Relaxed structures from a DFT study of rutile TiO2 with 1 Hf for Ti in 8 formula units; (001) film at 0% biaxial strain

They can include metastable forms, forms that only their symmetry keeps from distorting, and reference structures, such as a clean host or a free molecule. Many lattices were held, and may come from another functional. Learned potentials proposed many of the starting structures, and made any amorphous part.

A crystal, started in the rutile structure (HfTi7O16), relaxed in PBEsol while clamped as a (001) film:
{"group": "C2/m", "cell": {"a": 13.605, "b": 6.511, "c": 6.587, "beta": 118.94}, "sites": [["Hf", "2b", 0, 0.5, 0], ["O", "4i", 0.0001, 0.5, 0.6882], ["O", "4i", 0.0002, 0, 0.8065], ["O", "4i", 0.2486, 0.5, 0.9433], ["O", "4i", 0.2488, 0.5, 0.5553], ["O", "8j", 0.123, 0.195, 0.6222], ["O", "8j", 0.134, 0.2994, 0.1345], ["Ti", "2c", 0, 0, 0.5], ["Ti", "4i", 0.1258, 0, 0.108], ["Ti", "4i", 0.126, 0.5, 0.6379], ["Ti", "4i", 0.2458, 0, 0.722]]}

A crystal, started in the rutile structure (HfTi7O16), relaxed in r2SCAN+rVV10 while clamped as a (001) film:
{"group": "C2/m", "cell": {"a": 13.63, "b": 6.505, "c": 6.565, "beta": 118.78}, "sites": [["Hf", "2b", 0, 0.5, 0], ["O", "4i", 0.0002, 0.5, 0.3123], ["O", "4i", 0.0004, 0, 0.1944], ["O", "4i", 0.2487, 0.5, 0.5533], ["O", "4i", 0.2488, 0.5, 0.9431], ["O", "8j", 0.1231, 0.195, 0.6239], ["O", "8j", 0.1336, 0.2993, 0.1331], ["Ti", "2c", 0, 0, 0.5], ["Ti", "4i", 0.126, 0.5, 0.6163], ["Ti", "4i", 0.1261, 0, 0.1416], ["Ti", "4i", 0.2459, 0, 0.7654]]}

A crystal, started in the rutile structure (HfTi7O16), relaxed in LDA while clamped as a (001) film:
{"group": "C2/m", "cell": {"a": 13.495, "b": 6.464, "c": 6.509, "beta": 118.83}, "sites": [["Hf", "2b", 0, 0.5, 0], ["O", "4i", 0.0003, 0.5, 0.3125], ["O", "4i", 0.0003, 0, 0.1945], ["O", "4i", 0.2489, 0.5, 0.9453], ["O", "4i", 0.249, 0.5, 0.5548], ["O", "8j", 0.123, 0.1955, 0.6228], ["O", "8j", 0.1341, 0.2989, 0.1342], ["Ti", "2c", 0, 0, 0.5], ["Ti", "4i", 0.1259, 0, 0.1129], ["Ti", "4i", 0.1263, 0.5, 0.6344], ["Ti", "4i", 0.2456, 0, 0.7296]]}
